Relaxed structures from a DFT study of Cl at the Σ7 (321)[-111] symmetric tilt grain boundary in fcc Ir

They can include metastable forms and reference structures, such as a clean host or a free molecule. Learned potentials proposed many of the starting structures, and made any amorphous part.

A periodic cell (ClIr143), relaxed in r2SCAN with the first 24 atoms held:
144
Lattice="8.8796 -4.1531 0 2.2199 8.3061 0 0 0 25.2326" pbc="T T T"
Ir 6.044 -2.515 0.535
Ir 3.824 1.638 0.535
Ir 1.605 5.791 0.535
Ir 3.997 -0.877 0.887
Ir 1.778 3.276 0.887
Ir 8.437 3.276 0.887
Ir 1.645 0.376 1.403
Ir 8.305 0.376 1.403
Ir 6.084 4.529 1.403
Ir 8.294 -2.226 1.959
Ir 6.074 1.927 1.959
Ir 3.854 6.08 1.959
Ir 4.964 -2.226 23.273
Ir 2.744 1.927 23.273
Ir 9.404 1.927 23.273
Ir 4.974 0.376 23.83
Ir 2.755 4.529 23.83
Ir 9.414 4.529 23.83
Ir 7.328 -0.877 24.346
Ir 5.107 3.276 24.346
Ir 2.888 7.429 24.346
Ir 0.495 1.638 24.697
Ir 7.154 1.638 24.697
Ir 4.934 5.791 24.697
Ir 6.112 -0.737 2.467
Ir 3.893 3.413 2.469
Ir 10.553 3.416 2.466
Ir 3.881 0.733 2.974
Ir 1.662 4.888 2.974
Ir 8.324 4.889 2.975
Ir 1.663 2.22 3.466
Ir 8.322 2.222 3.467
Ir 6.103 6.372 3.468
Ir 1.674 -0.446 4
Ir 8.336 -0.439 3.992
Ir 6.115 3.713 3.995
Ir 8.333 -3.11 4.503
Ir 6.111 1.04 4.503
Ir 3.894 5.193 4.5
Ir 6.121 -1.632 5.037
Ir 3.903 2.519 5.035
Ir 10.56 2.52 5.032
Ir 1.683 3.996 5.545
Ir 8.341 3.998 5.545
Ir 3.903 -0.148 5.554
Ir 1.672 1.336 6.026
Ir 8.331 1.334 6.023
Ir 6.112 5.487 6.025
Ir 8.35 -1.325 6.572
Ir 6.133 2.831 6.577
Ir 3.911 6.985 6.569
Ir 6.132 0.164 7.062
Ir 3.898 4.322 7.06
Ir 10.559 4.318 7.061
Ir 6.119 -2.514 7.563
Ir 3.901 1.629 7.56
Ir 1.677 5.799 7.555
Ir 3.909 -1.041 8.115
Ir 1.699 3.124 8.101
Ir 8.351 3.118 8.105
Ir 1.687 0.448 8.606
Ir 8.339 0.447 8.609
Ir 6.111 4.602 8.621
Ir 8.363 -2.214 9.137
Ir 6.142 1.936 9.134
Ir 3.923 6.09 9.137
Ir 6.151 -0.729 9.626
Ir 3.926 3.411 9.603
Ir 10.595 3.412 9.635
Ir 3.909 0.745 10.135
Ir 1.662 4.903 10.076
Ir 8.346 4.91 10.122
Ir 6.158 6.371 10.648
Ir 8.38 2.239 10.674
Ir 1.738 2.259 10.655
Ir 8.374 -0.376 11.208
Ir 1.709 -0.344 11.179
Ir 6.192 3.749 11.167
Ir 8.222 -3.268 11.705
Ir 6.019 0.864 11.716
Ir 6.18 -1.643 12.077
Ir 3.989 2.487 12.071
Ir 10.653 2.543 12.089
Cl 3.462 4.831 12.216
Ir 5.008 6.623 13.088
Ir 9.48 -1.636 13.157
Ir 7.262 2.512 13.156
Ir 2.629 0.845 13.477
Ir 9.31 0.9 13.525
Ir 7.079 5.036 13.496
Ir 4.974 -0.405 14.004
Ir 9.434 3.763 14.022
Ir 2.758 3.715 14.142
Ir 7.222 -1.934 14.575
Ir 5.011 2.216 14.577
Ir 2.763 6.4 14.629
Ir 0.537 0.732 15.084
Ir 7.173 0.725 15.087
Ir 4.976 4.899 15.113
Ir 2.758 -0.736 15.593
Ir 9.408 -0.744 15.607
Ir 7.198 3.418 15.59
Ir 4.982 -2.222 16.09
Ir 2.768 1.928 16.101
Ir 9.417 1.933 16.101
Ir 4.971 0.437 16.613
Ir 9.412 4.592 16.609
Ir 2.752 4.601 16.652
Ir 7.198 -1.044 17.129
Ir 4.986 3.112 17.13
Ir 2.759 7.27 17.15
Ir 0.536 1.633 17.665
Ir 7.191 1.634 17.661
Ir 4.976 5.792 17.674
Ir 2.755 0.147 18.168
Ir 9.414 0.158 18.173
Ir 7.198 4.31 18.168
Ir 4.988 -1.333 18.655
Ir 2.772 2.818 18.663
Ir 9.427 2.825 18.66
Ir 7.194 -2.827 19.198
Ir 4.973 1.322 19.2
Ir 2.753 5.479 19.208
Ir 0.546 -0.161 19.692
Ir 7.206 -0.162 19.685
Ir 4.989 3.989 19.689
Ir 9.429 -1.639 20.194
Ir 7.21 2.512 20.191
Ir 4.989 6.661 20.203
Ir 2.764 1.031 20.726
Ir 9.424 1.037 20.732
Ir 7.205 5.188 20.729
Ir 4.989 -0.447 21.238
Ir 2.771 3.706 21.237
Ir 9.429 3.708 21.239
Ir 7.201 -1.937 21.762
Ir 4.98 2.214 21.761
Ir 2.76 6.371 21.77
Ir 0.542 0.732 22.259
Ir 7.201 0.732 22.258
Ir 4.98 4.884 22.259
Ir 2.776 -0.743 22.765
Ir 9.435 -0.742 22.761
Ir 7.215 3.41 22.762

A periodic cell (ClIr143), relaxed in r2SCAN with the first 24 atoms held:
144
Lattice="8.8796 -4.1531 0 2.2199 8.3061 0 0 0 25.2326" pbc="T T T"
Ir 6.044 -2.515 0.535
Ir 3.824 1.638 0.535
Ir 1.605 5.791 0.535
Ir 3.997 -0.877 0.887
Ir 1.778 3.276 0.887
Ir 8.437 3.276 0.887
Ir 1.645 0.376 1.403
Ir 8.305 0.376 1.403
Ir 6.084 4.529 1.403
Ir 8.294 -2.226 1.959
Ir 6.074 1.927 1.959
Ir 3.854 6.08 1.959
Ir 4.964 -2.226 23.273
Ir 2.744 1.927 23.273
Ir 9.404 1.927 23.273
Ir 4.974 0.376 23.83
Ir 2.755 4.529 23.83
Ir 9.414 4.529 23.83
Ir 7.328 -0.877 24.346
Ir 5.107 3.276 24.346
Ir 2.888 7.429 24.346
Ir 0.495 1.638 24.697
Ir 7.154 1.638 24.697
Ir 4.934 5.791 24.697
Ir 6.107 -0.739 2.468
Ir 3.886 3.414 2.469
Ir 10.548 3.412 2.47
Ir 3.876 0.734 2.974
Ir 1.658 4.886 2.975
Ir 8.316 4.886 2.972
Ir 1.654 2.22 3.471
Ir 8.313 2.216 3.476
Ir 6.094 6.373 3.468
Ir 1.664 -0.443 3.995
Ir 8.324 -0.44 3.989
Ir 6.104 3.713 3.994
Ir 8.321 -3.109 4.498
Ir 6.097 1.038 4.503
Ir 3.879 5.191 4.501
Ir 6.107 -1.632 5.038
Ir 3.888 2.518 5.038
Ir 10.55 2.524 5.042
Ir 3.887 -0.158 5.541
Ir 1.666 3.995 5.545
Ir 8.325 4 5.535
Ir 1.656 1.332 6.03
Ir 8.315 1.335 6.018
Ir 6.092 5.483 6.026
Ir 8.331 -1.322 6.579
Ir 6.114 2.828 6.574
Ir 3.9 6.975 6.58
Ir 10.542 4.313 7.048
Ir 6.104 0.167 7.068
Ir 3.879 4.31 7.061
Ir 6.1 -2.505 7.559
Ir 3.879 1.639 7.563
Ir 1.656 5.796 7.566
Ir 3.87 -1.049 8.096
Ir 1.65 3.117 8.12
Ir 8.328 3.125 8.089
Ir 1.663 0.44 8.605
Ir 8.302 0.451 8.583
Ir 6.102 4.6 8.607
Ir 8.33 -2.21 9.125
Ir 3.87 6.076 9.149
Ir 6.127 1.93 9.153
Ir 6.095 -0.726 9.625
Ir 3.901 3.42 9.635
Ir 10.556 3.449 9.618
Ir 3.888 0.741 10.117
Ir 1.669 4.908 10.13
Ir 8.332 4.918 10.116
Ir 1.718 2.177 10.631
Ir 8.343 2.32 10.653
Ir 6.129 6.383 10.66
Ir 1.707 -0.372 11.212
Ir 6.118 3.79 11.204
Cl 8.754 0.045 11.636
Ir 8.211 -3.255 11.703
Ir 3.766 5.021 11.736
Ir 5.937 0.84 11.755
Ir 6.203 -1.663 12.058
Ir 3.962 2.514 12.078
Ir 10.64 2.559 12.073
Ir 7.26 2.515 13.141
Ir 9.518 -1.682 13.155
Ir 5.06 6.663 13.154
Ir 2.696 0.879 13.522
Ir 7.121 5.053 13.518
Ir 9.427 1.025 13.687
Ir 5.034 -0.398 14.016
Ir 2.816 3.762 14.027
Ir 9.46 3.759 14.031
Ir 7.256 -1.925 14.564
Ir 5.026 2.214 14.574
Ir 2.816 6.379 14.576
Ir 0.564 0.741 15.098
Ir 7.22 0.74 15.103
Ir 5.004 4.893 15.101
Ir 9.441 -0.758 15.621
Ir 2.8 -0.741 15.602
Ir 7.222 3.424 15.585
Ir 5.013 -2.224 16.1
Ir 2.789 1.929 16.099
Ir 9.446 1.927 16.136
Ir 5.004 0.441 16.624
Ir 2.786 4.588 16.625
Ir 9.441 4.593 16.625
Ir 7.222 -1.045 17.125
Ir 5.004 3.109 17.126
Ir 2.787 7.264 17.127
Ir 0.555 1.628 17.672
Ir 7.217 1.638 17.669
Ir 4.997 5.787 17.668
Ir 2.778 0.155 18.172
Ir 9.437 0.157 18.179
Ir 7.218 4.31 18.173
Ir 5.01 -1.331 18.656
Ir 2.79 2.82 18.658
Ir 9.449 2.827 18.673
Ir 7.212 -2.83 19.204
Ir 4.992 1.324 19.202
Ir 2.774 5.477 19.205
Ir 0.564 -0.166 19.691
Ir 7.221 -0.164 19.691
Ir 5.004 3.991 19.687
Ir 9.444 -1.641 20.195
Ir 7.224 2.515 20.194
Ir 5.004 6.666 20.195
Ir 2.775 1.036 20.731
Ir 9.437 1.036 20.73
Ir 7.217 5.189 20.731
Ir 5 -0.445 21.238
Ir 2.781 3.707 21.238
Ir 9.442 3.713 21.25
Ir 7.208 -1.935 21.765
Ir 4.988 2.216 21.763
Ir 2.768 6.368 21.768
Ir 0.55 0.732 22.26
Ir 7.209 0.734 22.258
Ir 4.988 4.885 22.259
Ir 2.78 -0.741 22.763
Ir 9.44 -0.741 22.764
Ir 7.218 3.412 22.764

A periodic cell (ClIr143), relaxed in r2SCAN with the first 24 atoms held:
144
Lattice="8.8796 -4.1531 0 2.2199 8.3061 0 0 0 25.2326" pbc="T T T"
Ir 6.044 -2.515 0.535
Ir 3.824 1.638 0.535
Ir 1.605 5.791 0.535
Ir 3.997 -0.877 0.887
Ir 1.778 3.276 0.887
Ir 8.437 3.276 0.887
Ir 1.645 0.376 1.403
Ir 8.305 0.376 1.403
Ir 6.084 4.529 1.403
Ir 8.294 -2.226 1.959
Ir 6.074 1.927 1.959
Ir 3.854 6.08 1.959
Ir 4.964 -2.226 23.273
Ir 2.744 1.927 23.273
Ir 9.404 1.927 23.273
Ir 4.974 0.376 23.83
Ir 2.755 4.529 23.83
Ir 9.414 4.529 23.83
Ir 7.328 -0.877 24.346
Ir 5.107 3.276 24.346
Ir 2.888 7.429 24.346
Ir 0.495 1.638 24.697
Ir 7.154 1.638 24.697
Ir 4.934 5.791 24.697
Ir 6.105 -0.744 2.472
Ir 3.887 3.411 2.471
Ir 10.547 3.413 2.465
Ir 3.874 0.73 2.974
Ir 1.655 4.884 2.973
Ir 8.316 4.887 2.972
Ir 1.653 2.213 3.47
Ir 8.31 2.216 3.466
Ir 6.093 6.368 3.47
Ir 1.665 -0.449 3.987
Ir 8.325 -0.444 3.989
Ir 6.105 3.709 3.995
Ir 8.316 -3.124 4.511
Ir 6.097 1.035 4.5
Ir 3.879 5.188 4.501
Ir 6.105 -1.639 5.041
Ir 3.883 2.511 5.04
Ir 10.545 2.513 5.023
Ir 3.879 -0.164 5.548
Ir 1.666 3.987 5.54
Ir 8.321 3.991 5.537
Ir 1.65 1.323 6.022
Ir 8.309 1.325 6.024
Ir 6.09 5.478 6.032
Ir 8.331 -1.334 6.56
Ir 6.11 2.824 6.57
Ir 3.889 6.975 6.578
Ir 6.095 0.153 7.057
Ir 3.879 4.312 7.062
Ir 10.534 4.311 7.056
Ir 1.652 5.794 7.54
Ir 6.091 -2.524 7.57
Ir 3.878 1.63 7.565
Ir 3.882 -1.048 8.107
Ir 1.669 3.116 8.109
Ir 8.321 3.113 8.098
Ir 1.659 0.438 8.609
Ir 8.309 0.44 8.584
Ir 6.101 4.594 8.611
Ir 8.317 -2.218 9.12
Ir 6.081 1.915 9.123
Ir 3.874 6.096 9.147
Ir 6.101 -0.744 9.633
Ir 3.894 3.397 9.618
Ir 10.537 3.456 9.604
Ir 3.869 0.732 10.148
Ir 1.631 4.88 10.053
Ir 8.346 4.866 10.161
Ir 8.24 2.198 10.609
Ir 1.67 2.223 10.667
Ir 6.133 6.37 10.66
Ir 8.336 -0.409 11.188
Ir 1.722 -0.346 11.223
Ir 6.127 3.77 11.223
Ir 8.269 -3.191 11.659
Ir 5.995 0.874 11.74
Ir 3.886 5.038 11.694
Cl 1.785 6.115 12.027
Ir 6.158 -1.645 12.084
Ir 3.942 2.514 12.076
Ir 9.529 -1.597 13.164
Ir 7.319 2.517 13.15
Ir 5.059 6.684 13.17
Ir 2.68 0.887 13.52
Ir 7.115 5.028 13.514
Ir 9.389 0.973 13.619
Ir 5.037 -0.371 14.039
Ir 9.479 3.785 14.042
Ir 2.832 3.765 14.061
Ir 7.271 -1.914 14.562
Ir 5.035 2.228 14.574
Ir 2.828 6.388 14.677
Ir 0.559 0.745 15.079
Ir 7.23 0.752 15.097
Ir 5.016 4.903 15.106
Ir 2.804 -0.724 15.61
Ir 9.457 -0.737 15.611
Ir 7.232 3.427 15.603
Ir 5.022 -2.21 16.092
Ir 2.799 1.937 16.112
Ir 9.459 1.95 16.124
Ir 5.008 0.452 16.632
Ir 2.79 4.593 16.647
Ir 9.443 4.608 16.618
Ir 7.232 -1.031 17.123
Ir 5.014 3.116 17.132
Ir 2.795 7.283 17.153
Ir 0.563 1.645 17.666
Ir 7.223 1.643 17.67
Ir 5.005 5.796 17.673
Ir 2.782 0.167 18.181
Ir 9.442 0.165 18.182
Ir 7.221 4.318 18.175
Ir 5.015 -1.323 18.657
Ir 2.794 2.827 18.667
Ir 9.451 2.832 18.665
Ir 7.215 -2.824 19.196
Ir 4.997 1.332 19.208
Ir 2.778 5.485 19.213
Ir 0.567 -0.156 19.694
Ir 7.228 -0.158 19.688
Ir 5.009 3.996 19.691
Ir 9.446 -1.637 20.197
Ir 7.229 2.519 20.197
Ir 5.009 6.671 20.2
Ir 2.78 1.037 20.736
Ir 9.44 1.042 20.734
Ir 7.22 5.193 20.731
Ir 5.003 -0.443 21.239
Ir 2.784 3.71 21.24
Ir 9.443 3.715 21.244
Ir 7.21 -1.934 21.762
Ir 4.991 2.218 21.767
Ir 2.772 6.374 21.768
Ir 0.55 0.736 22.264
Ir 7.21 0.735 22.258
Ir 4.99 4.886 22.26
Ir 2.781 -0.74 22.767
Ir 9.44 -0.74 22.763
Ir 7.22 3.414 22.765

A periodic cell (ClIr143), relaxed in r2SCAN with the first 24 atoms held:
144
Lattice="8.8796 -4.1531 0 2.2199 8.3061 0 0 0 25.2326" pbc="T T T"
Ir 6.044 -2.515 0.535
Ir 3.824 1.638 0.535
Ir 1.605 5.791 0.535
Ir 3.997 -0.877 0.887
Ir 1.778 3.276 0.887
Ir 8.437 3.276 0.887
Ir 1.645 0.376 1.403
Ir 8.305 0.376 1.403
Ir 6.084 4.529 1.403
Ir 8.294 -2.226 1.959
Ir 6.074 1.927 1.959
Ir 3.854 6.08 1.959
Ir 4.964 -2.226 23.273
Ir 2.744 1.927 23.273
Ir 9.404 1.927 23.273
Ir 4.974 0.376 23.83
Ir 2.755 4.529 23.83
Ir 9.414 4.529 23.83
Ir 7.328 -0.877 24.346
Ir 5.107 3.276 24.346
Ir 2.888 7.429 24.346
Ir 0.495 1.638 24.697
Ir 7.154 1.638 24.697
Ir 4.934 5.791 24.697
Ir 6.109 -0.739 2.467
Ir 3.889 3.414 2.471
Ir 10.549 3.41 2.481
Ir 3.878 0.732 2.974
Ir 1.657 4.885 2.974
Ir 8.316 4.888 2.973
Ir 1.657 2.221 3.467
Ir 8.314 2.218 3.468
Ir 6.097 6.37 3.47
Ir 1.674 -0.432 4.001
Ir 8.332 -0.439 3.997
Ir 6.109 3.711 3.994
Ir 8.326 -3.108 4.499
Ir 6.104 1.04 4.499
Ir 3.886 5.192 4.504
Ir 6.117 -1.636 5.035
Ir 3.894 2.519 5.039
Ir 10.556 2.523 5.026
Ir 3.904 -0.16 5.546
Ir 8.334 3.994 5.543
Ir 1.672 3.998 5.556
Ir 1.66 1.323 6.031
Ir 8.321 1.331 6.036
Ir 6.103 5.478 6.031
Ir 8.347 -1.321 6.571
Ir 6.119 2.823 6.575
Ir 3.899 6.972 6.578
Ir 6.098 0.151 7.062
Ir 3.869 4.322 7.075
Ir 10.546 4.316 7.063
Ir 6.112 -2.512 7.565
Ir 3.879 1.634 7.559
Ir 1.662 5.796 7.573
Ir 3.898 -1.04 8.1
Ir 1.682 3.119 8.098
Ir 8.35 3.107 8.105
Ir 1.665 0.439 8.605
Ir 8.325 0.454 8.605
Ir 6.114 4.598 8.61
Ir 8.355 -2.181 9.138
Ir 6.128 1.921 9.125
Ir 3.9 6.094 9.107
Ir 6.117 -0.73 9.631
Ir 3.975 3.371 9.603
Ir 10.547 3.429 9.616
Ir 3.894 0.72 10.135
Ir 8.339 4.909 10.13
Ir 1.728 2.174 10.678
Ir 8.283 2.295 10.653
Ir 6.134 6.382 10.662
Cl 1.694 4.595 10.811
Ir 1.669 -0.414 11.179
Ir 8.313 -0.339 11.232
Ir 6.145 3.793 11.223
Ir 8.216 -3.276 11.727
Ir 6.005 0.882 11.722
Ir 3.844 5.045 11.677
Ir 6.175 -1.634 12.075
Ir 3.977 2.51 12.071
Ir 10.553 2.538 12.056
Ir 5.063 6.679 13.148
Ir 9.479 -1.64 13.164
Ir 7.272 2.516 13.167
Ir 2.668 0.894 13.512
Ir 7.115 5.044 13.518
Ir 9.326 0.915 13.584
Ir 5.018 -0.383 14.025
Ir 2.803 3.751 14.034
Ir 9.457 3.762 14.031
Ir 7.236 -1.931 14.578
Ir 5.019 2.222 14.578
Ir 2.796 6.366 14.566
Ir 0.547 0.733 15.096
Ir 7.202 0.736 15.101
Ir 4.987 4.895 15.087
Ir 2.776 -0.737 15.593
Ir 9.439 -0.747 15.606
Ir 7.215 3.42 15.604
Ir 4.998 -2.22 16.094
Ir 2.778 1.927 16.098
Ir 9.44 1.933 16.112
Ir 4.989 0.441 16.621
Ir 2.772 4.593 16.62
Ir 9.427 4.594 16.621
Ir 7.213 -1.042 17.128
Ir 4.995 3.115 17.125
Ir 2.776 7.264 17.126
Ir 0.545 1.632 17.667
Ir 7.204 1.635 17.668
Ir 4.986 5.79 17.663
Ir 2.766 0.156 18.17
Ir 9.428 0.156 18.174
Ir 7.208 4.312 18.171
Ir 4.999 -1.33 18.656
Ir 2.781 2.821 18.654
Ir 9.44 2.823 18.657
Ir 7.203 -2.827 19.204
Ir 4.983 1.326 19.2
Ir 2.764 5.478 19.201
Ir 0.556 -0.165 19.688
Ir 7.216 -0.162 19.686
Ir 4.996 3.992 19.686
Ir 9.438 -1.64 20.194
Ir 7.218 2.514 20.194
Ir 4.999 6.666 20.192
Ir 2.771 1.036 20.728
Ir 9.431 1.037 20.731
Ir 7.211 5.189 20.73
Ir 4.996 -0.445 21.237
Ir 2.776 3.708 21.238
Ir 9.436 3.709 21.24
Ir 7.205 -1.936 21.764
Ir 4.985 2.217 21.762
Ir 2.765 6.369 21.763
Ir 0.546 0.731 22.258
Ir 7.205 0.732 22.258
Ir 4.985 4.885 22.259
Ir 2.777 -0.742 22.762
Ir 9.438 -0.742 22.762
Ir 7.217 3.412 22.762

A periodic cell (ClIr143), relaxed in r2SCAN with the first 24 atoms held:
144
Lattice="8.8796 -4.1531 0 2.2199 8.3061 0 0 0 25.2326" pbc="T T T"
Ir 6.044 -2.515 0.535
Ir 3.824 1.638 0.535
Ir 1.605 5.791 0.535
Ir 3.997 -0.877 0.887
Ir 1.778 3.276 0.887
Ir 8.437 3.276 0.887
Ir 1.645 0.376 1.403
Ir 8.305 0.376 1.403
Ir 6.084 4.529 1.403
Ir 8.294 -2.226 1.959
Ir 6.074 1.927 1.959
Ir 3.854 6.08 1.959
Ir 4.964 -2.226 23.273
Ir 2.744 1.927 23.273
Ir 9.404 1.927 23.273
Ir 4.974 0.376 23.83
Ir 2.755 4.529 23.83
Ir 9.414 4.529 23.83
Ir 7.328 -0.877 24.346
Ir 5.107 3.276 24.346
Ir 2.888 7.429 24.346
Ir 0.495 1.638 24.697
Ir 7.154 1.638 24.697
Ir 4.934 5.791 24.697
Ir 6.112 -0.739 2.47
Ir 3.894 3.416 2.469
Ir 10.55 3.415 2.468
Ir 3.88 0.736 2.975
Ir 1.66 4.883 2.978
Ir 8.32 4.887 2.974
Ir 1.66 2.22 3.464
Ir 8.32 2.22 3.469
Ir 6.1 6.373 3.468
Ir 1.675 -0.436 3.986
Ir 8.332 -0.442 3.995
Ir 6.113 3.712 3.994
Ir 8.332 -3.114 4.506
Ir 6.109 1.039 4.504
Ir 3.892 5.203 4.503
Ir 6.121 -1.635 5.035
Ir 3.902 2.519 5.037
Ir 10.558 2.526 5.031
Ir 3.899 -0.155 5.543
Ir 1.683 4.005 5.526
Ir 8.339 3.993 5.542
Ir 1.667 1.332 6.031
Ir 8.328 1.33 6.031
Ir 6.123 5.487 6.028
Ir 8.352 -1.324 6.571
Ir 6.126 2.826 6.575
Ir 3.901 6.977 6.559
Ir 3.892 4.316 7.049
Ir 6.121 0.161 7.063
Ir 10.554 4.322 7.07
Ir 6.107 -2.515 7.569
Ir 3.876 1.637 7.577
Ir 1.673 5.795 7.559
Ir 3.894 -1.028 8.098
Ir 1.69 3.106 8.068
Ir 8.35 3.114 8.107
Ir 8.358 0.43 8.614
Ir 1.674 0.457 8.618
Ir 6.142 4.612 8.597
Ir 8.325 -2.213 9.12
Ir 6.141 1.936 9.147
Ir 3.914 6.103 9.103
Ir 6.114 -0.717 9.635
Ir 3.994 3.432 9.574
Ir 10.589 3.429 9.661
Ir 3.894 0.748 10.103
Ir 1.723 4.89 10.112
Ir 8.335 4.903 10.137
Ir 8.369 2.239 10.657
Ir 6.132 6.399 10.659
Ir 1.688 -0.413 11.172
Ir 8.26 -0.348 11.222
Cl 1.662 2.767 11.174
Ir 6.164 3.775 11.21
Ir 3.862 5.097 11.649
Ir 8.125 -3.36 11.792
Ir 5.945 0.877 11.752
Ir 3.943 2.548 12.039
Ir 6.153 -1.64 12.081
Ir 10.626 2.473 12.099
Ir 9.425 -1.666 13.187
Ir 7.268 2.512 13.155
Ir 5.057 6.692 13.168
Ir 2.696 0.914 13.54
Ir 9.305 0.885 13.536
Ir 7.105 5.035 13.524
Ir 5.007 -0.39 14.035
Ir 9.448 3.749 14.043
Ir 2.795 3.751 14.053
Ir 7.216 -1.944 14.592
Ir 5 2.22 14.557
Ir 2.797 6.369 14.585
Ir 0.542 0.723 15.107
Ir 7.194 0.735 15.103
Ir 4.977 4.888 15.087
Ir 2.767 -0.745 15.614
Ir 9.421 -0.737 15.614
Ir 7.211 3.409 15.598
Ir 4.98 -2.227 16.107
Ir 2.765 1.93 16.106
Ir 9.43 1.925 16.11
Ir 4.98 0.439 16.624
Ir 2.76 4.592 16.628
Ir 9.42 4.587 16.629
Ir 7.202 -1.046 17.131
Ir 4.989 3.107 17.122
Ir 2.767 7.261 17.135
Ir 0.538 1.631 17.67
Ir 7.198 1.631 17.668
Ir 4.976 5.782 17.671
Ir 2.761 0.156 18.177
Ir 9.421 0.151 18.175
Ir 7.201 4.305 18.172
Ir 4.993 -1.333 18.658
Ir 2.776 2.818 18.66
Ir 9.436 2.818 18.662
Ir 7.197 -2.831 19.203
Ir 4.98 1.324 19.203
Ir 2.758 5.472 19.205
Ir 0.552 -0.165 19.691
Ir 7.212 -0.164 19.689
Ir 4.991 3.988 19.686
Ir 9.434 -1.642 20.197
Ir 7.213 2.511 20.195
Ir 4.993 6.663 20.197
Ir 2.768 1.034 20.732
Ir 9.426 1.033 20.733
Ir 7.206 5.187 20.73
Ir 4.992 -0.447 21.238
Ir 2.773 3.705 21.242
Ir 9.432 3.706 21.239
Ir 7.202 -1.938 21.764
Ir 4.982 2.215 21.764
Ir 2.762 6.368 21.765
Ir 0.543 0.73 22.26
Ir 7.202 0.731 22.261
Ir 4.983 4.883 22.259
Ir 2.777 -0.743 22.763
Ir 9.436 -0.743 22.764
Ir 7.215 3.411 22.764

A periodic cell (ClIr143), relaxed in r2SCAN with the first 24 atoms held:
144
Lattice="8.8796 -4.1531 0 2.2199 8.3061 0 0 0 25.2326" pbc="T T T"
Ir 6.044 -2.515 0.535
Ir 3.824 1.638 0.535
Ir 1.605 5.791 0.535
Ir 3.997 -0.877 0.887
Ir 1.778 3.276 0.887
Ir 8.437 3.276 0.887
Ir 1.645 0.376 1.403
Ir 8.305 0.376 1.403
Ir 6.084 4.529 1.403
Ir 8.294 -2.226 1.959
Ir 6.074 1.927 1.959
Ir 3.854 6.08 1.959
Ir 4.964 -2.226 23.273
Ir 2.744 1.927 23.273
Ir 9.404 1.927 23.273
Ir 4.974 0.376 23.83
Ir 2.755 4.529 23.83
Ir 9.414 4.529 23.83
Ir 7.328 -0.877 24.346
Ir 5.107 3.276 24.346
Ir 2.888 7.429 24.346
Ir 0.495 1.638 24.697
Ir 7.154 1.638 24.697
Ir 4.934 5.791 24.697
Ir 6.109 -0.74 2.47
Ir 3.89 3.412 2.469
Ir 10.548 3.418 2.467
Ir 3.879 0.734 2.974
Ir 1.66 4.897 2.979
Ir 8.321 4.89 2.978
Ir 1.657 2.223 3.472
Ir 8.318 2.226 3.467
Ir 6.098 6.374 3.468
Ir 1.669 -0.436 3.996
Ir 8.337 -0.433 3.987
Ir 6.112 3.713 3.992
Ir 8.325 -3.106 4.511
Ir 6.106 1.041 4.503
Ir 3.893 5.196 4.499
Ir 6.12 -1.629 5.042
Ir 3.895 2.521 5.038
Ir 10.553 2.52 5.031
Ir 3.897 -0.155 5.541
Ir 1.672 3.997 5.545
Ir 8.339 4.008 5.546
Ir 8.32 1.336 6.032
Ir 6.088 5.482 6.026
Ir 1.642 1.34 6.05
Ir 8.339 -1.325 6.598
Ir 6.125 2.835 6.573
Ir 3.899 6.991 6.574
Ir 6.129 0.152 7.065
Ir 3.893 4.324 7.055
Ir 10.553 4.33 7.067
Ir 6.107 -2.511 7.57
Ir 3.891 1.644 7.565
Ir 1.662 5.81 7.56
Ir 3.902 -1.03 8.091
Ir 1.698 3.138 8.069
Ir 8.352 3.168 8.106
Ir 1.692 0.424 8.593
Ir 8.328 0.504 8.586
Ir 6.109 4.614 8.604
Ir 6.13 1.952 9.139
Ir 3.897 6.099 9.125
Ir 6.063 -0.682 9.627
Ir 3.93 3.441 9.618
Ir 10.566 3.387 9.646
Cl 8.525 -2.09 9.929
Ir 3.901 0.752 10.142
Ir 1.67 4.891 10.118
Ir 8.264 4.917 10.146
Ir 1.822 2.247 10.645
Ir 8.371 2.276 10.66
Ir 6.105 6.401 10.654
Ir 1.669 -0.361 11.21
Ir 6.132 3.793 11.212
Ir 8.316 -0.229 11.29
Ir 5.969 0.893 11.747
Ir 3.787 5.033 11.717
Ir 8.043 -3.436 11.875
Ir 6.133 -1.622 12.069
Ir 10.621 2.422 12.109
Ir 3.971 2.533 12.08
Ir 9.476 -1.677 13.103
Ir 7.262 2.516 13.159
Ir 5.048 6.665 13.154
Ir 9.294 0.849 13.532
Ir 2.666 0.885 13.504
Ir 7.111 5.037 13.526
Ir 5.002 -0.389 14.036
Ir 2.782 3.752 14.016
Ir 9.44 3.722 14.063
Ir 7.226 -1.954 14.562
Ir 5.013 2.218 14.579
Ir 2.803 6.357 14.592
Ir 0.548 0.725 15.083
Ir 7.197 0.726 15.103
Ir 4.986 4.881 15.089
Ir 9.43 -0.759 15.588
Ir 2.773 -0.742 15.595
Ir 7.214 3.398 15.603
Ir 4.995 -2.231 16.095
Ir 2.772 1.924 16.095
Ir 9.436 1.909 16.114
Ir 4.981 0.43 16.621
Ir 2.767 4.58 16.617
Ir 9.425 4.577 16.622
Ir 7.209 -1.058 17.121
Ir 4.988 3.102 17.126
Ir 2.771 7.257 17.127
Ir 0.542 1.622 17.661
Ir 7.202 1.623 17.667
Ir 4.983 5.781 17.661
Ir 2.763 0.15 18.171
Ir 9.424 0.136 18.165
Ir 7.204 4.301 18.17
Ir 4.997 -1.339 18.654
Ir 2.777 2.813 18.655
Ir 9.438 2.813 18.661
Ir 7.2 -2.836 19.201
Ir 4.981 1.318 19.202
Ir 2.76 5.471 19.199
Ir 0.554 -0.169 19.688
Ir 7.213 -0.171 19.684
Ir 4.994 3.986 19.684
Ir 9.436 -1.648 20.192
Ir 7.215 2.507 20.194
Ir 4.996 6.66 20.191
Ir 2.769 1.03 20.73
Ir 9.428 1.029 20.726
Ir 7.209 5.184 20.729
Ir 4.994 -0.45 21.237
Ir 2.774 3.702 21.236
Ir 9.434 3.703 21.237
Ir 7.203 -1.941 21.763
Ir 4.983 2.213 21.763
Ir 2.763 6.365 21.761
Ir 0.543 0.729 22.259
Ir 7.205 0.729 22.257
Ir 4.983 4.883 22.258
Ir 2.776 -0.745 22.761
Ir 9.437 -0.745 22.76
Ir 7.216 3.409 22.763
